Relaxed structures: amorphous C59Si26N15 at 3.018 g/cm³

A learned potential made each cell by melting and quenching, and DFT then relaxed it at 0 K.

A cell of the glass, at a fixed density (C61N16Si27), relaxed in r2SCAN+rVV10:
104
Lattice="9.8085 0 0 0 9.8085 0 0 0 9.8085" pbc="T T T"
C 6.832 0.96 0.169
N 6.009 7.746 0.264
Si 8.257 2.226 0.386
Si 0.045 9.772 0.746
Si 3.035 9.113 0.776
C 1.664 5.165 0.9
N 8.571 8.573 0.886
C 2.272 3.82 1.121
Si 3.469 5.848 1.073
Si 5.99 4.009 1.239
C 8.977 4.9 1.196
Si 3.744 1.427 1.342
N 9.401 1.469 1.408
C 7.882 3.892 1.662
Si 5.882 6.894 1.743
N 5.066 5.375 1.764
C 3.503 7.642 1.792
C 1.442 9.31 1.806
Si 6.408 0.953 1.946
C 0.525 5.287 1.919
C 5.213 2.432 2.043
C 1.98 3.277 2.361
Si 8.608 7.751 2.414
C 4.776 8.062 2.541
C 5.474 9.363 2.624
C 2.607 1.917 2.726
C 0.258 6.638 2.724
C 1.798 0.641 2.841
N 7.2 6.859 2.784
C 1.252 8.025 2.794
Si 8.629 1.032 2.927
C 1.153 4.267 2.933
C 2.57 7.509 2.951
C 4.83 2.547 3.518
Si 7.736 3.548 3.502
C 9.013 9.129 3.59
C 3.577 2.082 3.931
C 4.504 7.735 3.913
C 0.688 8.801 4.024
C 5.61 9.643 3.957
C 1.487 0.255 4.076
N 8.858 2.346 4.054
C 1.234 4.932 4.13
C 0.511 6.11 4.095
C 3.202 7.233 4.12
C 6.103 2.812 4.278
Si 6.702 6.44 4.375
N 7.721 4.924 4.641
C 4.986 8.675 4.77
Si 6.532 1.064 4.857
N 5.33 5.515 4.897
C 2.085 4.499 5.238
Si 8.091 9.159 5.185
C 1.785 1.038 5.268
C 2.971 1.804 5.255
C 0.231 6.718 5.399
C 0.557 8.212 5.406
C 2.868 7.065 5.542
N 7.319 7.587 5.528
Si 6.152 4.142 5.564
Si 3.722 5.33 5.561
Si 9.155 2.298 5.744
Si 8.919 5.323 5.873
N 9.793 3.883 6.086
C 1.475 7.181 6.052
C 4.532 8.806 6.097
C 0.604 0.941 6.239
C 1.374 3.94 6.244
C 9.671 9.305 6.226
C 3.474 8.053 6.432
C 5.811 1.039 6.473
N 4.496 4.147 6.764
Si 3.533 2.579 6.903
C 4.895 0.061 6.962
C 7.886 2.303 7.141
N 7.811 5.512 7.182
Si 7.083 7.108 7.173
C 6.616 1.772 7.336
C 1.889 3.283 7.441
C 1.61 7.399 7.528
N 5.545 6.621 7.642
C 2.747 8.13 7.668
Si 9.352 8.766 7.941
Si 0.67 1.752 8.016
C 4.192 0.213 8.128
N 7.652 8.46 8.088
Si 4.99 5.061 8.241
C 0.426 7.2 8.342
C 8.736 2.765 8.4
C 4.03 1.641 8.496
Si 7.887 4.462 8.565
C 1.915 4.037 8.687
C 3.485 8.83 8.755
N 0.223 0.24 8.88
Si 5.808 2.084 8.9
Si 4.748 7.419 8.939
C 0.231 6.057 9.041
C 6.123 3.946 9.176
N 3.92 5.941 9.245
C 1.33 5.133 9.278
C 3.049 1.958 9.56
C 2.531 3.238 9.702
Si 7.201 8.92 9.685
C 8.869 5.453 9.759

A cell of the glass, at a fixed density (C57N14Si25), relaxed in r2SCAN+rVV10:
96
Lattice="9.5497 0 0 0 9.5497 0 0 0 9.5497" pbc="T T T"
C 8.417 5.135 0.027
C 9.261 6.45 0.131
C 1.075 8.696 0.092
C 6.407 0.403 0.179
C 1.052 0.517 0.226
N 2.301 4.543 0.156
C 5.95 1.788 0.295
C 8.225 7.51 0.304
Si 8.432 2.521 0.35
Si 3.864 8.382 0.538
Si 1.709 3.096 0.978
Si 2.586 5.92 1.048
C 8.533 4.228 1.061
C 1.4 7.982 1.24
C 3.369 2.35 1.33
C 0.824 6.639 1.31
N 1.115 1.155 1.564
C 5.791 4.299 1.582
C 7.997 7.935 1.578
N 5.159 8.033 1.598
C 8.329 1.264 1.726
Si 6.541 8.991 1.655
C 2.547 8.474 2.008
Si 2.787 0.797 2.15
Si 6.24 2.424 2.197
C 9.503 1.039 2.37
Si 4.125 3.894 2.42
C 6.244 5.414 2.491
C 7.208 0.842 2.62
N 1.176 3.627 2.592
Si 9.328 4.651 2.631
C 3.364 5.678 2.667
C 0.231 6.522 2.743
Si 5.038 6.678 2.709
C 8.675 7.57 2.754
N 3.778 0.504 3.515
C 9.313 0.821 3.817
C 7.868 0.258 3.885
C 2.538 6.032 3.89
C 1.268 6.623 3.889
C 8.224 8.234 3.907
Si 3.391 8.41 3.931
C 6.052 2.948 4.036
N 8.408 4.209 3.978
Si 6.766 4.688 3.986
Si 1.544 2.819 4.113
C 4.561 3.238 4.245
N 4.947 7.596 4.186
Si 3.594 1.76 4.618
C 0.498 1.453 4.809
C 7.166 0.81 5.077
C 6.63 2.117 5.141
C 0.789 7.156 5.187
C 8.289 7.633 5.161
Si 9.11 4.668 5.418
C 1.268 3.991 5.512
Si 2.756 5.095 5.526
N 6.347 5.579 5.454
C 4.12 3.9 5.617
Si 5.784 7.224 5.639
C 2.666 8.571 5.633
C 9.122 6.518 5.703
C 1.406 8.181 5.941
C 7.192 0.063 6.243
C 0.694 1.614 6.232
C 7.457 8.167 6.219
N 3.915 1.214 6.258
C 6.535 2.745 6.415
Si 5.666 4.378 6.487
C 1.294 2.973 6.656
Si 3.329 2.656 7.04
N 4.803 7.68 7.018
Si 3.792 9.187 7.006
N 2.848 5.673 7.145
C 0.912 8.821 7.224
C 0.772 0.702 7.324
C 8.897 6.474 7.258
C 6.975 0.65 7.472
C 7.88 7.526 7.469
C 6.796 2.037 7.572
Si 8.534 4.604 7.621
C 0.621 3.63 7.879
Si 4.199 6.354 7.958
N 5.423 5.101 8.067
Si 1.649 5.145 8.242
C 0.474 6.64 8.347
C 0.901 8.069 8.38
C 0.832 1.281 8.66
C 7.605 8.074 8.677
C 6.985 9.397 8.654
N 3.814 0.039 8.792
C 6.851 2.669 8.921
C 0.564 2.672 9.035
Si 4.129 1.783 9.25
Si 6.387 4.454 9.362
N 3.538 6.84 9.45

A cell of the glass, at a fixed density (C61N16Si27), relaxed in r2SCAN+rVV10:
104
Lattice="9.8085 0 0 0 9.8085 0 0 0 9.8085" pbc="T T T"
C 6.289 0.986 0.076
Si 9.342 7.454 0.126
N 9.457 2.195 0.17
C 4.985 8.154 0.215
C 0.289 9.119 0.208
N 2.477 0.868 0.395
C 0.829 4.734 0.384
C 0.921 6.297 0.553
Si 8.932 0.602 0.677
C 2.275 4.164 0.671
C 3.668 7.574 0.67
C 3.913 6.08 0.943
C 7.812 6.731 0.928
C 6.51 4.289 0.991
Si 6.577 8.295 1.035
C 6.133 1.751 1.175
C 4.9 2.623 1.21
Si 9.453 3.615 1.165
C 5.275 4.055 1.736
C 7.769 4.402 1.82
C 2.844 8.143 1.844
Si 2.598 0.095 1.923
C 4.55 5.362 1.929
C 7.872 5.863 2.098
N 8.56 0.944 2.285
Si 1.366 7.192 2.295
Si 7.178 1.844 2.623
Si 2.017 4.191 2.579
N 0.468 3.383 2.696
N 6.493 8.667 2.731
Si 4.469 2.333 3.003
N 3.894 0.566 3.078
C 7.549 3.597 3.106
N 1.575 0.809 3.156
N 1.561 5.739 3.258
Si 9.75 0.497 3.37
C 9.733 8.425 3.428
C 7.696 6.276 3.54
Si 5.324 9.538 3.638
Si 7.889 8.091 3.652
C 3.382 3.638 3.838
Si 4.377 5.492 3.777
C 6.013 1.431 3.938
Si 9.166 3.266 3.975
C 6.527 4.162 4.049
C 6.482 5.614 4.272
Si 2.665 0.545 4.479
N 9.204 1.644 4.616
N 3.48 6.459 4.949
Si 1.883 5.769 4.965
C 6.194 2.048 5.199
C 2.74 3.24 5.173
C 6.122 3.455 5.215
Si 8.821 5.99 5.189
Si 0.567 8.359 5.208
N 4.903 8.816 5.162
N 9.021 4.307 5.329
N 2.213 8.878 5.297
C 7.699 8.424 5.508
N 0.558 6.684 5.641
C 2.916 1.866 5.697
C 6.327 6.13 5.657
C 2.043 4.175 5.873
Si 3.587 7.936 5.87
Si 8.471 1.163 6.058
C 7.447 6.964 6.148
Si 6.184 9.234 6.207
C 8.922 9.167 6.178
C 6.405 1.27 6.389
C 5.638 4.095 6.386
C 5.444 5.497 6.585
Si 9.337 3.832 6.911
C 2.718 1.603 7.068
C 1.397 3.849 7.19
N 8.89 2.243 7.277
C 5.498 3.272 7.503
C 5.868 1.964 7.566
C 3.226 0.375 7.677
C 4.542 5.991 7.702
C 7.269 7.143 7.658
C 8.924 9.046 7.682
C 3.962 7.447 7.829
C 6.351 8.417 7.838
C 1.886 2.531 7.913
N 8.964 5.096 8.024
C 4.433 0.147 8.275
C 8.472 7.821 8.335
Si 0.235 1.734 8.435
Si 0.883 5.172 8.41
C 4.988 8.463 8.547
C 7.568 9.098 8.498
C 0.216 9.704 8.485
C 4.172 5.045 8.642
C 5.292 1.337 8.81
C 5.087 3.855 8.804
Si 7.524 5.712 8.863
C 2.85 7.591 9.012
Si 1.983 9.315 9.049
C 2.048 6.367 9.231
C 4.525 2.594 9.509
C 6.392 4.397 9.456
Si 2.709 2.503 9.622
C 3.136 5.311 9.72
C 7.347 9.761 9.803

A cell of the glass, at a fixed density (C57N14Si25), relaxed in r2SCAN+rVV10:
96
Lattice="9.5497 0 0 0 9.5497 0 0 0 9.5497" pbc="T T T"
Si 4.941 4.429 0.03
C 0.661 5.751 0.173
Si 2.471 6.112 0.22
C 1.448 8.637 0.152
C 4.097 8.661 0.619
N 3.318 4.608 0.704
Si 0.094 0.164 0.939
C 9.03 3.192 0.908
C 7.833 2.276 0.953
C 2.656 8.035 0.965
Si 4.702 0.962 1.064
C 7.069 5.629 1.167
Si 7.901 8.22 1.174
C 6.12 4.677 1.458
C 5.142 8.143 1.549
N 3.276 1.769 1.622
C 6.405 8.931 1.713
C 0.717 2.847 1.828
Si 2.621 3.375 1.768
Si 0.037 5.674 1.901
C 7.293 1.717 2.097
C 7.896 6.52 2.07
C 0.636 1.376 2.342
C 9.244 3.882 2.268
C 6.159 0.695 2.364
C 2.457 8.364 2.512
Si 2.371 0.737 2.719
C 4.922 7.457 2.694
C 1.367 6.286 3.124
C 1.172 7.8 3.131
Si 6.437 4.193 3.174
C 8.214 3.587 3.332
C 3.546 7.463 3.278
C 9.194 1.167 3.424
C 7.944 2.082 3.395
N 3.106 3.762 3.424
C 2.853 6.133 3.368
Si 6.693 7.28 3.504
C 3.559 5.048 3.796
C 0.205 8.28 4.013
C 6.197 0.521 4.174
C 9.218 0.107 4.295
N 2.852 1.148 4.332
N 6.507 5.605 4.361
C 6.877 1.824 4.513
C 5.765 2.956 4.519
Si 3.791 2.619 4.552
Si 0.339 5.618 4.583
C 8.568 4.148 4.743
N 9.086 7.173 4.685
C 6.638 8.816 4.93
Si 3.979 8.025 5.03
Si 4.883 5.278 5.202
C 5.243 9.424 5.261
C 7.313 4.814 5.438
C 8.891 2.909 5.533
Si 2.166 0.372 5.741
C 8.675 0.493 5.699
C 7.825 1.849 5.737
C 5.992 3.881 5.816
N 2.445 8.212 5.757
N 1.39 5.417 5.9
C 0.531 2.49 5.967
N 3.346 3.43 6.037
N 4.614 6.743 6.049
C 7.675 8.937 6.116
Si 8.496 7.313 6.309
C 0.53 1 6.432
Si 1.702 3.829 6.38
C 4.847 0.441 6.639
C 7.804 5.569 6.649
Si 1.846 6.893 6.72
C 3.458 0.85 6.99
C 7.114 2.139 7.061
C 6.037 3.02 7.066
N 0.361 7.47 7.249
Si 3.367 2.673 7.612
C 8.263 4.947 7.841
Si 4.412 6.918 7.792
C 0.675 0.692 7.94
Si 7.156 9.072 7.912
C 5.385 0.085 8.017
N 1.775 3.469 8.084
N 2.808 6.418 8.074
C 3.088 9.531 8.122
C 5.104 2.886 8.33
C 1.809 9.49 8.542
N 5.428 5.804 8.599
C 4.292 8.723 8.593
C 9.231 0.975 8.828
Si 7.458 1.597 8.82
Si 0.175 4.102 8.874
Si 7.15 6.016 8.893
Si 0.156 7.373 8.915
C 7.848 7.694 8.921
C 5.485 1.504 8.988

A cell of the glass, at a fixed density (C61N16Si27), relaxed in r2SCAN+rVV10:
104
Lattice="9.8085 0 0 0 9.8085 0 0 0 9.8085" pbc="T T T"
C 0.101 3.608 0.023
C 3.271 3.611 0.187
Si 0.895 1.911 0.304
N 1.47 6.063 0.253
C 6.833 0.042 0.369
C 7.906 8.983 0.373
C 7.853 5.595 0.6
C 4.072 7.439 0.667
Si 4.772 5.647 0.784
C 6.483 6.14 0.895
N 1.168 8.645 1.065
Si 5.408 2.024 1.222
Si 0.651 4.911 1.202
Si 2.292 7.326 1.154
C 7.049 2.966 1.272
C 6.35 7.35 1.555
C 5.091 8.089 1.582
C 6.247 0.424 1.741
C 8.851 5.902 1.779
N 0.534 1.346 1.896
Si 8.06 7.858 1.88
Si 3.269 3.645 1.997
C 5.111 9.405 2.093
N 3.923 2.09 2.191
N 4.464 4.85 2.32
C 7.718 2.7 2.449
N 1.602 3.938 2.401
Si 0.39 9.479 2.365
N 2.48 6.941 2.838
Si 0.601 2.654 3.044
Si 7.503 0.89 3.061
C 8.528 5.186 3.123
C 8.475 9.097 3.084
Si 4.16 0.725 3.182
C 8.656 3.59 3.247
C 7.167 5.571 3.699
Si 5.242 5.373 3.758
N 3.1 9.461 3.903
Si 1.245 7.03 4.014
Si 3.516 7.802 3.96
C 0.627 8.729 4.115
C 9.56 5.964 4.23
C 5.108 7.18 4.325
N 4.935 1.619 4.432
N 1.157 1.701 4.374
C 7.349 6.689 4.43
C 8.966 8.627 4.465
C 8.203 3.441 4.692
Si 1.721 0.106 4.815
C 6.311 7.564 4.829
C 7.685 1.003 4.937
C 8.703 7.076 4.854
N 4.251 4.546 5.037
C 1.301 4.321 5.176
C 0.094 4.888 5.199
C 8.101 2.323 5.424
N 2.53 7.001 5.375
Si 4.357 2.891 5.502
C 8.205 9.526 5.508
Si 6.013 1.137 5.653
Si 2.761 5.247 5.698
Si 1.374 2.631 5.767
C 8.685 4.316 5.845
C 6.834 8.54 5.841
N 2.957 2.351 6.294
C 8.566 6.818 6.357
N 2.071 9.652 6.431
C 5.835 9.394 6.533
N 5.521 2.413 6.633
C 8.595 3.02 6.744
C 8.152 5.438 6.679
C 7.55 7.758 6.895
C 8.835 9.767 6.911
Si 2.874 8.051 6.98
C 0.128 2.403 7.1
C 4.435 9.249 7.072
Si 3.243 0.857 7.174
C 6.838 5.475 7.435
C 2.245 4.908 7.498
C 9.274 6.089 7.55
C 9.693 1.016 7.598
C 8.337 8.784 7.676
C 6.656 6.927 7.76
C 7.687 3.201 7.998
C 3.826 6.599 8.036
C 5.659 9.227 8.035
C 6.594 4.303 8.095
Si 6.001 2.56 8.222
C 3.481 5.289 8.212
N 1.583 7.85 8.167
Si 1.254 3.447 8.285
Si 1.182 6.192 8.307
C 5.732 7.775 8.443
C 0.424 0.729 8.821
C 3.501 1.466 8.881
Si 8.179 6.643 8.931
C 5.93 0.431 9.059
C 4.612 7.235 9.073
C 8.643 8.402 9.06
Si 0.63 8.816 9.225
C 4.869 1.449 9.359
C 2.541 2.497 9.364
C 3.903 4.634 9.391
Si 8.065 3.812 9.749
